Relaxed surfaces of Ga2OF5 (C2/m)

Miller indices refer to the conventional cell with roughly a = 7.2 Å, b = 7.0 Å, c = 7.3 Å, beta = 90.5°. A slab's termination, or an adsorbate's site, needn't be the most stable one. Unless it was free, the lattice is the bulk crystal's, which may come from another functional.

A (11-1) slab (30 F, 12 Ga and 6 O atoms), relaxed in r2SCAN+rVV10 with the first 20 atoms held:
48
Lattice="4.9919 0 0 0.0914 9.1019 0 0 0 26.0055" pbc="T T F"
F 1.605 1.892 10.832
F 4.058 6.492 10.901
F 2.602 4.312 11.037
F 0.164 8.872 11.046
F 1.503 6.618 11.726
O 4.323 2.364 11.986
Ga 2.316 2.888 12.235
Ga 4.858 7.439 12.235
O 0.309 3.413 12.484
F 3.221 8.26 12.744
F 2.03 1.465 13.433
F 4.56 6.007 13.424
F 3.027 3.885 13.638
F 0.665 8.387 13.569
Ga 4.722 4.333 14.269
Ga 2.272 8.884 14.269
F 1.425 4.78 14.899
F 3.787 0.278 14.968
F 4.884 2.658 15.113
F 2.422 7.201 15.105
F 0.398 4.256 6.73
F 2.88 8.751 6.667
O 0.369 0.072 7.824
F 4.591 6.748 7.922
Ga 3.689 8.389 8.142
Ga 4.712 4.784 8.207
O 0.879 0.947 8.624
F 2.959 5.022 8.645
F 4.572 3.102 9.198
F 2.357 7.517 9.211
F 3.391 0.686 9.449
F 0.734 5.287 9.635
Ga 2.37 5.954 10.226
Ga 4.851 1.554 10.271
F 1.293 0.459 15.821
O 3.861 4.932 15.908
Ga 4.669 1.253 16.292
Ga 2.255 5.765 16.315
O 0.554 6.423 16.672
F 3.045 2.102 16.818
F 4.467 9.033 17.582
F 0.485 2.222 17.755
F 2.957 6.862 17.796
F 1.991 4.484 17.931
Ga 4.745 7.206 18.025
Ga 2.154 2.756 18.258
F 2.767 2.173 19.74
F 0.176 7.232 19.693
